Relaxed point defects in CdMg15O16 (P4/mmm)

Each is one defect in a periodic cell, named by the atoms that it adds and removes. Nearby atoms may have rearranged, and its site needn't be the most stable one. Unless it was free, the lattice is the bulk crystal's, which may come from another functional.

O in place of one Mg atom (Cd4Mg59O65, charge -4), loosely relaxed in r2SCAN:
128
Lattice="8.5126 0 0 0 8.5126 0 0 0 16.9869" pbc="T T T"
Cd 0.073 0.348 0.013
Cd 0.069 3.911 0.021
Cd 4.208 4.226 -0.001
O 2.12 4.488 0.122
O 2.121 8.286 0.125
O 7.751 2.124 0.879
Mg 6.421 0.157 2.148
Mg 8.51 6.387 2.119
Mg 2.113 0.005 2.172
Mg 4.137 2.129 2.166
Mg 6.417 4.103 2.153
Mg 2.113 4.255 2.173
Mg 4.261 6.386 2.163
O 6.386 6.385 2.182
O 4.226 4.284 2.345
O 2.127 6.385 2.268
O 4.227 8.489 2.345
Mg 0.138 2.128 2.449
O 2.137 2.13 2.42
O 0.012 4.299 2.418
O 0.013 8.471 2.42
O 6.04 2.131 2.531
Mg 4.26 0.011 4.329
Mg 4.259 4.247 4.329
Mg 2.128 6.386 4.292
Mg 6.385 6.386 4.252
Mg 2.161 2.129 4.396
Mg 6.312 2.129 4.401
O 8.501 2.129 4.438
O 2.127 4.274 4.402
O 6.38 4.28 4.402
Mg 8.504 4.297 4.373
O 4.266 6.385 4.365
O 8.504 6.385 4.4
O 2.128 8.497 4.402
O 6.38 8.492 4.402
Mg 8.504 8.474 4.374
O 4.193 2.129 4.491
Mg 0 2.129 6.425
Mg 4.25 2.128 6.449
Mg 2.136 4.271 6.407
Mg 6.381 4.278 6.411
O 2.134 6.385 6.437
Mg 4.267 6.385 6.392
O 6.386 6.385 6.446
Mg 8.508 6.385 6.41
Mg 2.137 8.499 6.408
Mg 6.38 8.491 6.411
O 2.117 2.129 6.466
O 6.385 2.129 6.459
O 0.001 4.262 6.452
O 4.261 4.268 6.452
O 0 8.507 6.452
O 4.261 8.502 6.453
O 0.008 2.128 8.474
Mg 2.134 2.128 8.476
O 4.271 2.128 8.482
Mg 6.4 2.128 8.48
Mg 0.002 4.265 8.481
O 2.136 4.261 8.469
Mg 4.271 4.273 8.483
O 6.393 4.261 8.484
O 0.004 6.384 8.48
Mg 2.141 6.384 8.471
O 4.268 6.384 8.482
Mg 6.387 6.384 8.494
Mg 0.002 8.504 8.48
O 2.136 8.508 8.47
Mg 4.271 8.496 8.484
O 6.392 8.507 8.484
Mg 0.008 2.128 10.528
O 2.149 2.128 10.475
Mg 4.309 2.128 10.522
O 6.428 2.128 10.498
O 0.007 4.262 10.506
Mg 2.149 4.293 10.528
O 4.282 4.267 10.51
O 2.143 6.384 10.493
O 6.397 6.384 10.541
O 0.007 8.506 10.505
Mg 2.149 8.475 10.528
O 4.282 8.501 10.51
Mg 6.396 4.268 10.577
Mg 0.026 6.384 10.567
Mg 4.259 6.384 10.589
Mg 6.396 8.499 10.576
O 0.008 2.128 12.532
Mg 2.187 2.128 12.475
O 4.407 2.128 12.478
O 2.147 4.282 12.494
O 2.146 8.483 12.492
Mg 6.408 2.128 12.6
Mg 0.073 4.299 12.614
O 6.418 4.266 12.599
O 0.025 6.384 12.589
O 4.271 6.383 12.623
Mg 0.072 8.468 12.611
O 6.419 8.502 12.598
Mg 4.225 0.013 12.66
Mg 4.224 4.243 12.661
Mg 6.403 6.384 12.685
Mg 2.148 6.384 12.767
O 2.528 2.111 14.263
Mg 8.451 2.124 14.535
O 4.339 4.261 14.644
O 8.503 4.278 14.581
O 4.348 8.504 14.642
O 8.499 8.492 14.58
Mg 4.359 2.125 14.696
O 6.425 2.128 14.725
Mg 6.424 4.322 14.771
O 2.144 6.411 14.814
Mg 4.211 6.385 14.816
O 6.417 6.382 14.75
Mg 6.424 8.444 14.771
Mg 0.079 6.382 14.86
Mg 2.041 0.414 15.1
Mg 2.034 3.79 15.129
O 1.016 2.134 16.035
Mg 6.283 2.129 16.803
O 4.389 2.13 16.915
O 6.395 4.312 16.901
Mg 2.048 6.387 16.94
O 6.397 8.456 16.898
Cd 4.209 0.034 16.983
O 4.33 6.386 16.984
Mg 6.446 6.385 16.982
O 8.483 6.386 16.984

O in place of one Mg atom (Cd4Mg59O65, charge -3, atomic moments summing to 0.9 μB), loosely relaxed in r2SCAN:
128
Lattice="8.5126 0 0 0 8.5126 0 0 0 16.9869" pbc="T T T"
Cd 4.208 0.042 0.007
Cd 4.207 4.216 0.01
Mg 6.426 6.386 0.002
O 2.136 4.499 0.077
O 2.135 8.278 0.073
O 8.001 2.132 0.637
Mg 2.109 0.036 2.153
Mg 6.405 0.061 2.177
Mg 4.174 2.129 2.182
Mg 2.109 4.225 2.155
Mg 6.403 4.197 2.179
Mg 0.011 6.388 2.151
O 2.133 6.388 2.248
Mg 4.251 6.386 2.174
O 6.386 6.386 2.192
O 4.242 4.273 2.346
O 4.243 8.499 2.346
Mg 0.079 2.129 2.38
O 2.136 2.13 2.393
O 6.189 2.129 2.374
O 8.511 4.296 2.392
O 8.511 8.477 2.391
Mg 4.25 0.003 4.334
Mg 6.332 2.129 4.339
Mg 4.25 4.255 4.334
Mg 2.124 6.386 4.29
Mg 6.382 6.385 4.281
Mg 2.151 2.129 4.367
O 4.231 2.129 4.424
O 8.493 2.129 4.402
Mg 0.001 4.284 4.359
O 2.128 4.273 4.385
O 6.378 4.273 4.374
O 4.26 6.385 4.354
O 8.503 6.386 4.381
Mg 0.001 8.486 4.359
O 2.129 8.499 4.386
O 6.378 8.498 4.374
O 2.124 2.128 6.446
Mg 4.257 2.128 6.424
O 6.382 2.128 6.439
Mg 8.507 2.128 6.411
Mg 2.132 4.267 6.406
O 4.259 4.264 6.441
Mg 6.382 4.266 6.405
O 8.511 4.261 6.443
O 2.13 6.385 6.434
Mg 4.26 6.385 6.397
O 6.383 6.384 6.435
Mg 8.509 6.385 6.41
Mg 2.132 8.502 6.406
O 4.259 8.505 6.441
Mg 6.382 8.503 6.405
O 8.511 8.509 6.443
O 0.002 2.128 8.479
Mg 2.132 2.128 8.481
O 4.264 2.128 8.483
Mg 6.391 2.128 8.482
Mg 0 4.261 8.486
O 2.132 4.259 8.479
Mg 4.265 4.265 8.486
O 6.389 4.259 8.488
O 0.001 6.384 8.489
Mg 2.135 6.384 8.482
O 4.262 6.384 8.488
Mg 6.385 6.384 8.493
Mg 0 8.507 8.486
O 2.133 8.509 8.48
Mg 4.265 8.503 8.486
O 6.389 8.509 8.488
O 2.141 2.127 10.511
Mg 4.291 2.128 10.541
O 6.406 2.127 10.527
Mg 8.511 2.127 10.544
O 0.003 4.26 10.531
Mg 2.141 4.28 10.55
O 4.27 4.262 10.533
O 2.137 6.383 10.53
O 0.003 8.507 10.531
O 4.271 8.504 10.533
Mg 6.389 4.262 10.578
Mg 0.011 6.383 10.572
Mg 4.26 6.383 10.584
O 6.391 6.383 10.555
Mg 2.141 8.486 10.551
Mg 6.389 8.504 10.578
Mg 2.184 2.128 12.53
O 4.347 2.127 12.543
O 0.001 2.127 12.563
Mg 6.39 2.128 12.642
Mg 0.037 4.285 12.623
O 2.139 4.276 12.559
O 6.399 4.26 12.622
O 0.011 6.383 12.612
O 4.272 6.382 12.633
Mg 0.036 8.481 12.621
O 2.14 8.486 12.561
O 6.4 8.507 12.621
Mg 4.247 0.005 12.651
Mg 4.244 4.249 12.653
Mg 2.143 6.38 12.725
Mg 6.396 6.383 12.689
O 2.376 2.115 14.39
Mg 0.001 2.124 14.579
O 4.295 4.26 14.646
O 8.51 4.277 14.601
O 4.301 8.503 14.644
O 8.511 8.493 14.602
Mg 4.293 2.126 14.774
O 6.429 2.127 14.767
Mg 6.408 4.284 14.794
Mg 0.038 6.383 14.83
O 2.134 6.394 14.793
Mg 4.233 6.382 14.815
O 6.396 6.383 14.77
Mg 6.409 8.482 14.794
Mg 2.126 0.166 14.911
Mg 2.116 4.055 14.941
O 1.126 2.147 16.106
O 4.401 2.129 16.933
Mg 6.302 2.129 16.946
O 6.392 4.307 16.944
O 6.394 8.464 16.944
Cd 0.082 0.215 16.963
Cd 0.078 4.054 16.97
Mg 2.081 6.388 16.983
O 4.33 6.385 16.98
O 8.479 6.387 16.979

O in place of one Cd atom (Cd3Mg60O65, charge +2), relaxed in r2SCAN:
128
Lattice="8.5126 0 0 0 8.5126 0 0 0 16.9869" pbc="T T T"
O 0.011 0.032 -0.002
O 6.46 0.007 -0.002
O 8.507 1.998 0
Mg 2.091 2.087 -0.001
O 4.26 2.105 -0.002
O 6.403 4.241 0
O 2.106 4.255 0
Cd 4.255 4.256 -0.001
Cd 8.511 4.251 -0.001
Mg 2.082 6.421 0
O 4.244 6.405 -0.001
Mg 6.431 6.43 -0.001
O 0.003 6.486 -0.001
Cd 4.254 8.509 -0.001
O 2.12 2.119 2.114
O 6.385 2.124 2.118
O 2.125 6.382 2.12
O 6.386 6.387 2.114
Mg 6.416 0 2.196
Mg 4.254 2.13 2.231
Mg 8.508 2.089 2.205
Mg 2.127 4.252 2.227
Mg 6.378 4.255 2.228
Mg 0.001 6.416 2.191
Mg 4.254 6.383 2.228
Mg 2.097 8.506 2.201
O 4.255 0.001 2.256
O 8.509 4.248 2.252
O 4.252 4.256 2.283
O 0.001 8.51 2.256
O 2.119 0.002 4.28
Mg 2.123 2.128 4.317
O 4.251 2.12 4.289
Mg 6.38 2.126 4.315
O 8.508 2.116 4.28
Mg 0.002 4.254 4.337
O 2.124 4.257 4.286
Mg 4.258 4.254 4.346
O 6.392 4.255 4.287
Mg 2.125 6.387 4.315
O 4.255 6.386 4.288
Mg 6.384 6.384 4.314
O 8.511 6.392 4.276
Mg 4.259 8.509 4.337
O 6.397 8.511 4.278
Mg 0.001 8.51 4.376
Mg -0.001 2.13 6.415
O 2.126 2.125 6.388
Mg 4.256 2.126 6.409
O 6.386 2.124 6.387
Mg 2.126 4.255 6.408
O 4.255 4.255 6.397
Mg 6.384 4.254 6.408
O 8.511 4.255 6.393
Mg 0 6.38 6.415
O 2.126 6.385 6.388
Mg 4.257 6.383 6.408
O 6.387 6.384 6.387
Mg 2.129 8.511 6.415
O 4.254 8.511 6.392
Mg 6.38 8.51 6.414
O 8.511 8.511 6.403
Mg 2.127 2.126 8.492
O 4.255 2.126 8.493
Mg 6.382 2.126 8.492
O 8.511 2.129 8.492
O 2.125 4.254 8.492
Mg 4.254 4.254 8.493
O 6.383 4.254 8.493
Mg 8.51 4.255 8.493
Mg 2.127 6.381 8.494
O 4.254 6.383 8.492
Mg 6.382 6.382 8.491
O 8.51 6.38 8.493
O 2.128 8.51 8.492
Mg 4.254 8.51 8.492
O 6.38 8.51 8.491
Mg 8.51 8.511 8.492
O 2.124 2.125 10.595
Mg 4.254 2.126 10.577
O 6.384 2.125 10.597
Mg 8.511 2.13 10.571
Mg 2.125 4.255 10.577
O 4.254 4.255 10.589
Mg 6.383 4.255 10.578
O 8.51 4.255 10.592
O 2.124 6.384 10.599
Mg 4.254 6.383 10.577
O 6.384 6.385 10.596
Mg 8.51 6.38 10.571
Mg 2.129 8.511 10.57
O 4.254 8.511 10.592
Mg 6.379 8.511 10.57
O 8.51 8.511 10.58
Mg 4.254 -0.001 12.648
Mg 4.253 4.256 12.64
Mg 8.51 4.257 12.648
Mg 8.511 8.511 12.607
O 0 2.118 12.705
Mg 2.127 2.125 12.666
O 4.255 2.123 12.696
Mg 6.385 2.126 12.67
O 2.119 4.253 12.699
O 6.388 4.255 12.699
Mg 2.126 6.383 12.671
O 4.256 6.389 12.697
Mg 6.385 6.384 12.669
O 8.511 6.394 12.708
O 2.115 8.512 12.704
O 6.393 8.511 12.706
O 4.253 0.002 14.729
O -0.001 4.248 14.733
O 4.255 4.258 14.703
O 8.51 8.511 14.728
Mg 6.414 0 14.788
Mg 4.257 2.132 14.754
Mg 8.511 2.089 14.781
Mg 2.13 4.258 14.757
Mg 6.381 4.253 14.758
Mg -0.001 6.416 14.793
Mg 4.252 6.385 14.756
Mg 2.094 8.511 14.783
O 2.124 2.125 14.87
O 6.388 2.123 14.865
O 2.124 6.387 14.867
O 6.385 6.385 14.87
Mg 6.413 2.085 16.985
O 2.042 8.509 16.985

O in place of one Cd atom (Cd3Mg60O65, charge -2), loosely relaxed in r2SCAN:
128
Lattice="8.5126 0 0 0 8.5126 0 0 0 16.9869" pbc="T T T"
O 2.078 0.002 0.009
Mg 6.478 2.017 0.023
Mg 2.035 2.053 0.025
O 4.247 2.13 0.002
O 2.133 4.257 0.025
Cd 4.257 4.256 0.02
O 6.374 4.255 0.012
Cd 8.506 4.254 0.015
O 4.245 6.381 0.002
Mg 2.033 6.461 0.026
Mg 6.477 6.491 0.024
Cd 4.22 -0.001 0.086
O 0.005 2.115 0.056
O 0.002 6.393 0.061
O 6.345 8.51 0.108
Mg 2.033 0.001 2.125
Mg 8.507 2.051 2.126
Mg 8.506 6.46 2.128
Mg 6.46 -0.001 2.152
O 2.131 2.128 2.184
Mg 4.254 2.119 2.201
O 6.375 2.135 2.194
Mg 2.106 4.257 2.192
Mg 6.4 4.256 2.189
O 2.13 6.385 2.184
Mg 4.254 6.393 2.201
O 6.373 6.377 2.195
O 4.252 4.256 2.346
O 8.51 4.255 2.349
O 4.237 0 2.365
O 8.509 0 2.383
Mg -0.001 0 4.341
Mg 4.249 0 4.332
O 6.378 0 4.348
Mg 2.117 2.119 4.287
O 4.253 2.132 4.342
Mg 6.391 2.123 4.29
O 8.511 2.131 4.348
O 2.128 4.256 4.338
Mg 4.254 4.256 4.335
O 6.379 4.256 4.342
Mg 8.509 4.256 4.324
Mg 2.117 6.393 4.287
O 4.253 6.38 4.342
Mg 6.39 6.389 4.291
O 8.51 6.381 4.348
O 2.125 0 4.35
Mg 2.125 0 6.397
O 4.252 0 6.427
Mg 6.379 0 6.397
O 8.508 0 6.431
O 2.126 2.13 6.419
Mg 4.253 2.129 6.397
O 6.379 2.13 6.421
Mg 8.509 2.131 6.397
Mg 2.124 4.256 6.395
O 4.253 4.256 6.427
Mg 6.381 4.256 6.398
O 8.508 4.256 6.426
O 2.126 6.383 6.419
Mg 4.252 6.383 6.398
O 6.379 6.383 6.421
Mg 8.509 6.382 6.397
O 2.128 0.001 8.488
Mg 4.257 0 8.486
O 6.378 0 8.487
Mg 8.506 0 8.481
Mg 2.126 2.134 8.491
O 4.252 2.13 8.494
Mg 6.378 2.13 8.494
O 8.507 2.132 8.489
O 2.124 4.257 8.492
Mg 4.251 4.257 8.495
O 6.378 4.257 8.497
Mg 8.508 4.257 8.489
Mg 2.125 6.379 8.491
O 4.252 6.383 8.494
Mg 6.377 6.383 8.494
O 8.507 6.381 8.489
O 8.503 0 10.52
Mg 2.146 0.001 10.562
O 4.272 0.001 10.552
Mg 6.369 0 10.576
O 2.126 2.135 10.563
Mg 4.251 2.133 10.594
O 6.379 2.126 10.573
Mg 8.511 2.149 10.577
Mg 2.123 4.257 10.597
O 4.253 4.257 10.567
Mg 6.381 4.257 10.596
O 8.507 4.258 10.559
O 2.126 6.379 10.563
Mg 4.251 6.381 10.595
O 6.379 6.387 10.574
Mg 8.511 6.365 10.578
Mg 8.506 0.001 12.51
O 2.18 0.001 12.575
Mg 4.248 0.001 12.645
O 8.501 2.132 12.629
O 8.501 6.385 12.634
O 6.4 0.001 12.676
Mg 2.107 2.106 12.721
O 4.259 2.129 12.659
Mg 6.397 2.135 12.715
O 2.122 4.258 12.661
Mg 4.248 4.257 12.661
O 6.38 4.257 12.658
Mg 8.511 4.257 12.686
Mg 2.107 6.409 12.721
O 4.258 6.385 12.66
Mg 6.396 6.378 12.716
O 0.457 0.014 14.336
O 4.244 0 14.657
O 4.252 4.257 14.656
O 8.508 4.256 14.673
O 6.354 2.142 14.82
O 2.156 2.15 14.846
Mg 4.252 2.174 14.821
Mg 2.101 4.257 14.823
Mg 6.404 4.257 14.823
Mg 4.25 6.34 14.821
O 2.151 6.366 14.847
O 6.35 6.368 14.82
Mg 2.266 0.001 14.932
Mg 6.218 0 14.86
Mg 8.51 2.007 14.939
Mg 8.507 6.508 14.942
O 8.018 8.502 15.497

O in place of one Cd atom (Cd3Mg60O65, charge -4), loosely relaxed in r2SCAN:
128
Lattice="8.5126 0 0 0 8.5126 0 0 0 16.9869" pbc="T T T"
Mg 2.065 2.083 0.016
O 6.397 4.223 0.019
O 2.14 4.259 0.036
Cd 4.306 4.258 0.003
Mg 2.063 6.432 0.015
O 0.048 2.085 0.112
O 0.042 6.427 0.112
O 6.005 0.011 0.828
Mg 2.024 0.001 2.113
Mg 6.414 4.254 2.124
Mg 4.312 2.048 2.16
O 2.125 2.144 2.201
Mg 8.51 2.087 2.157
Mg 2.132 4.257 2.169
O 2.124 6.37 2.2
Mg 8.509 6.426 2.157
Mg 4.31 6.464 2.16
O 6.417 2.179 2.346
O 0.022 4.257 2.349
O 4.262 4.257 2.339
O 6.415 6.334 2.34
O 0.027 0 2.459
O 4.023 0 2.462
Mg 6.529 0.001 2.52
Mg 2.136 2.121 4.274
Mg 6.392 2.179 4.341
Mg 0.008 4.256 4.32
Mg 4.264 4.256 4.314
Mg 6.392 6.334 4.34
Mg 2.136 6.393 4.273
Mg 0.055 0 4.402
O 2.102 0 4.443
Mg 4.199 0 4.374
O 0.018 2.139 4.397
O 4.255 2.138 4.385
O 2.14 4.257 4.356
O 6.39 4.257 4.411
O 0.018 6.374 4.396
O 4.255 6.375 4.385
O 6.376 0 4.458
Mg 2.132 0 6.426
O 4.256 0 6.446
Mg 6.384 0 6.429
Mg 0.014 2.14 6.406
O 2.136 2.137 6.432
Mg 4.253 2.139 6.404
O 6.387 2.135 6.44
O 0.01 4.256 6.435
Mg 2.137 4.256 6.389
O 4.258 4.256 6.436
Mg 6.387 4.257 6.417
Mg 0.014 6.373 6.406
O 2.136 6.376 6.431
Mg 4.254 6.374 6.403
O 6.387 6.378 6.44
O 0.001 0 6.452
Mg 0.003 0 8.467
O 2.139 0 8.464
Mg 4.269 0 8.473
O 6.39 0 8.469
O 0.004 2.134 8.465
Mg 2.14 2.146 8.476
O 4.262 2.134 8.474
Mg 6.383 2.136 8.483
Mg 0.012 4.256 8.475
O 2.136 4.256 8.47
Mg 4.254 4.256 8.488
O 6.386 4.256 8.478
O 0.004 6.379 8.465
Mg 2.14 6.367 8.476
O 4.262 6.379 8.474
Mg 6.383 6.377 8.483
O 0.004 0 10.465
Mg 2.161 0 10.499
O 4.294 0 10.484
Mg 6.385 0 10.533
O 2.141 2.145 10.504
O 6.381 2.135 10.517
Mg 0.016 2.155 10.532
O 0.006 4.256 10.502
O 4.258 4.256 10.535
Mg 0.016 6.358 10.532
O 2.141 6.369 10.505
O 6.38 6.377 10.517
Mg 4.251 2.139 10.577
Mg 2.125 4.257 10.591
Mg 6.395 4.256 10.566
Mg 4.251 6.374 10.577
O 2.253 0.001 12.43
Mg 0.057 0 12.472
O 6.383 0 12.539
O 8.511 2.139 12.506
O 8.51 6.374 12.505
Mg 4.226 0.001 12.562
O 4.261 2.137 12.606
O 2.127 4.257 12.63
O 6.389 4.256 12.586
O 4.262 6.376 12.606
Mg 2.071 2.083 12.739
Mg 6.435 2.181 12.662
Mg 0.01 4.257 12.698
Mg 4.25 4.256 12.654
Mg 6.434 6.332 12.663
Mg 2.072 6.431 12.739
O 0.507 8.504 14.247
Mg 6.18 0.001 14.493
O 4.231 0.001 14.585
O 4.249 4.256 14.639
O 6.332 2.161 14.701
O 0.003 4.274 14.657
O 6.331 6.351 14.706
O 2.183 2.142 14.839
Mg 4.266 2.198 14.803
Mg 2.051 4.258 14.81
Mg 4.268 6.315 14.804
O 2.191 6.37 14.84
Mg 6.466 4.254 14.853
Mg 2.252 8.511 14.871
Mg 8.428 1.595 15.108
Mg 8.425 6.894 15.096
O 7.323 0.002 15.894
Cd 8.493 4.256 16.923
O 2.018 0.002 16.977
Cd 4.152 0.001 16.966
Mg 6.612 1.603 16.97
O 4.2 2.131 16.973
O 4.211 6.385 16.974
Mg 6.617 6.936 16.971

O in place of one Cd atom (Cd3Mg60O65, charge +1, atomic moments summing to 0.9 μB), loosely relaxed in r2SCAN:
128
Lattice="8.5126 0 0 0 8.5126 0 0 0 16.9869" pbc="T T T"
O 6.367 0.011 -0.001
O 0.041 0.1 -0.001
O 8.508 2.035 -0.001
Mg 2.103 2.084 -0.002
O 4.257 2.109 -0.001
Mg 6.405 2.078 -0.001
O 2.111 4.245 -0.001
O 6.399 4.234 -0.001
Cd 8.51 4.25 -0.002
Cd 4.257 4.258 -0.001
O 0.006 6.431 -0.001
Mg 2.074 6.425 -0.001
O 4.244 6.399 -0.001
O 2.132 8.511 -0.001
Cd 4.253 8.507 -0.001
O 2.123 2.122 2.125
O 6.386 2.124 2.131
O 2.125 6.381 2.131
O 6.386 6.383 2.124
Mg 4.255 2.115 2.237
Mg 8.51 2.074 2.222
Mg 2.119 4.253 2.228
Mg 6.39 4.253 2.226
Mg 0.001 6.438 2.192
Mg 4.255 6.394 2.231
Mg 2.081 8.508 2.207
Mg 6.428 8.512 2.198
O 8.511 0.002 2.315
O 8.511 4.244 2.27
O 4.254 4.253 2.282
O 4.251 8.512 2.287
O 2.125 0 4.304
Mg 2.124 2.124 4.318
O 4.253 2.128 4.307
Mg 6.384 2.123 4.317
O 8.51 2.126 4.306
O 2.127 4.255 4.303
Mg 4.256 4.255 4.34
O 6.384 4.255 4.302
Mg 8.511 4.255 4.331
Mg 2.121 6.386 4.314
O 4.253 6.38 4.305
Mg 6.386 6.386 4.313
O 8.509 6.381 4.299
Mg 4.255 8.509 4.333
O 6.385 8.511 4.302
Mg 8.511 8.509 4.357
O 2.128 2.127 6.399
Mg 4.255 2.127 6.41
O 6.383 2.127 6.398
Mg 8.511 2.129 6.41
Mg 2.125 4.255 6.409
O 4.254 4.256 6.403
Mg 6.383 4.255 6.408
O 8.51 4.256 6.403
O 2.127 6.381 6.397
Mg 4.255 6.384 6.408
O 6.383 6.382 6.397
Mg 8.511 6.381 6.409
Mg 2.128 8.51 6.409
O 4.254 8.512 6.404
Mg 6.38 8.51 6.409
O 8.51 8.511 6.409
Mg 2.127 2.127 8.493
O 4.254 2.127 8.492
Mg 6.382 2.128 8.493
O 8.51 2.128 8.492
O 2.126 4.255 8.492
Mg 4.254 4.255 8.492
O 6.382 4.255 8.492
Mg 8.51 4.255 8.493
Mg 2.126 6.382 8.493
O 4.254 6.383 8.492
Mg 6.382 6.383 8.493
O 8.51 6.381 8.492
O 2.127 8.51 8.492
Mg 4.254 8.511 8.493
O 6.381 8.511 8.492
Mg 8.51 8.51 8.493
O 2.126 2.128 10.586
Mg 4.254 2.126 10.575
O 6.382 2.128 10.587
Mg 8.51 2.129 10.575
Mg 2.127 4.255 10.576
O 4.255 4.255 10.582
Mg 6.384 4.255 10.577
O 8.512 4.255 10.582
O 2.126 6.382 10.588
Mg 4.254 6.383 10.576
O 6.382 6.383 10.587
Mg 8.51 6.38 10.577
Mg 2.129 8.511 10.576
O 4.255 8.511 10.581
Mg 6.381 8.511 10.576
O 8.511 8.51 10.576
Mg 4.255 4.255 12.645
Mg 8.51 8.509 12.628
Mg 2.124 2.123 12.666
O 4.254 2.129 12.678
Mg 6.385 2.122 12.668
O 8.511 2.127 12.679
O 2.126 4.253 12.682
O 6.383 4.254 12.682
Mg 8.51 4.256 12.654
Mg 2.123 6.385 12.671
O 4.255 6.38 12.679
Mg 6.387 6.386 12.671
O 8.511 6.382 12.686
O 2.124 8.511 12.68
Mg 4.254 8.51 12.651
O 6.384 8.51 12.682
O 8.511 0.002 14.67
Mg 4.254 2.114 14.748
O 8.511 4.244 14.715
O 4.254 4.252 14.704
O 4.251 8.511 14.699
Mg 6.428 -0.001 14.787
Mg 8.509 2.074 14.762
Mg 2.119 4.254 14.756
Mg 6.39 4.253 14.758
Mg 4.253 6.393 14.753
Mg 8.512 6.438 14.793
Mg 2.081 8.51 14.778
O 2.122 2.124 14.859
O 6.385 2.124 14.854
O 2.123 6.383 14.854
O 6.384 6.383 14.861
Mg 6.444 6.442 16.985

O in place of one Cd atom (Cd3Mg60O65, charge -1, atomic moments summing to 1 μB), loosely relaxed in r2SCAN:
128
Lattice="8.5126 0 0 0 8.5126 0 0 0 16.9869" pbc="T T T"
Mg 2.034 2.046 0.02
Mg 6.472 2.02 0.019
O 4.252 2.136 0.003
O 8.51 2.15 0.048
O 2.128 4.259 0.019
Cd 4.256 4.256 0.016
O 6.379 4.253 0.008
Cd 8.508 4.256 0.023
O 0.007 6.363 0.047
O 4.246 6.377 0.004
Mg 2.04 6.462 0.02
Mg 6.477 6.497 0.018
O 2.101 8.508 0.003
Cd 4.216 0.001 0.076
O 6.311 0.002 0.116
Mg 6.451 0.001 2.176
O 2.129 2.129 2.168
Mg 4.254 2.119 2.226
O 6.374 2.138 2.182
Mg 8.505 2.053 2.16
Mg 2.108 4.257 2.219
Mg 6.396 4.256 2.218
O 2.13 6.383 2.171
Mg 4.254 6.394 2.225
O 6.375 6.375 2.179
Mg 8.507 6.459 2.16
Mg 2.035 8.512 2.157
O 4.25 4.256 2.33
O 8.51 4.256 2.336
O 4.235 0 2.352
O 8.506 0 2.37
O 2.124 0 4.339
Mg 4.247 0 4.335
O 6.375 0 4.337
Mg 8.509 0 4.343
Mg 2.116 2.12 4.3
O 4.251 2.133 4.334
Mg 6.389 2.124 4.302
O 8.509 2.132 4.337
O 2.127 4.256 4.33
Mg 4.252 4.256 4.338
O 6.378 4.257 4.334
Mg 8.509 4.256 4.328
Mg 2.116 6.393 4.3
O 4.252 6.38 4.333
Mg 6.388 6.389 4.302
O 8.509 6.38 4.337
Mg 2.125 0 6.4
O 4.252 0 6.422
Mg 6.379 0 6.398
O 8.508 0 6.426
O 2.125 2.13 6.416
Mg 4.252 2.129 6.4
O 6.379 2.13 6.417
Mg 8.509 2.131 6.4
Mg 2.124 4.256 6.399
O 4.252 4.256 6.423
Mg 6.381 4.256 6.401
O 8.508 4.256 6.422
O 2.125 6.383 6.416
Mg 4.253 6.383 6.4
O 6.379 6.383 6.417
Mg 8.509 6.382 6.4
O 2.129 0 8.49
Mg 4.256 0 8.488
O 6.379 0 8.488
Mg 8.508 0 8.484
Mg 2.126 2.132 8.493
O 4.253 2.13 8.495
Mg 6.379 2.13 8.495
O 8.508 2.132 8.492
O 2.125 4.257 8.494
Mg 4.252 4.256 8.495
O 6.379 4.256 8.497
Mg 8.509 4.257 8.49
Mg 2.126 6.381 8.493
O 4.253 6.383 8.495
Mg 6.379 6.383 8.494
O 8.508 6.381 8.491
O 8.506 0 10.53
Mg 2.145 0 10.567
O 4.271 0 10.56
Mg 6.372 0 10.573
O 2.126 2.133 10.573
Mg 4.253 2.133 10.59
O 6.381 2.126 10.58
Mg 8.512 2.147 10.578
Mg 2.125 4.256 10.594
O 4.254 4.256 10.573
Mg 6.382 4.257 10.592
O 8.508 4.257 10.568
O 2.126 6.38 10.573
Mg 4.253 6.38 10.59
O 6.381 6.387 10.58
Mg 8.511 6.366 10.578
Mg 8.503 0 12.518
O 2.176 0 12.601
Mg 4.251 0.001 12.642
O 6.399 0.001 12.686
Mg 2.111 2.109 12.706
O 4.259 2.129 12.667
Mg 6.396 2.134 12.702
O 8.503 2.132 12.65
Mg 0 4.257 12.68
O 2.126 4.256 12.669
Mg 4.251 4.257 12.657
O 6.382 4.257 12.665
Mg 2.111 6.404 12.705
O 4.259 6.384 12.667
Mg 6.395 6.38 12.703
O 8.503 6.382 12.651
O 0.425 0.002 14.364
O 4.249 0 14.671
O 4.254 4.257 14.672
O 8.508 4.256 14.686
Mg 6.235 0.002 14.835
O 6.354 2.144 14.828
Mg 4.253 2.17 14.79
Mg 2.104 4.257 14.789
Mg 6.402 4.256 14.79
Mg 4.254 6.344 14.79
O 6.356 6.369 14.831
Mg 8.508 2.025 14.893
O 2.154 2.148 14.856
O 2.155 6.365 14.853
Mg 8.511 6.489 14.894
Mg 2.262 8.511 14.881
O 8.021 0.003 15.545
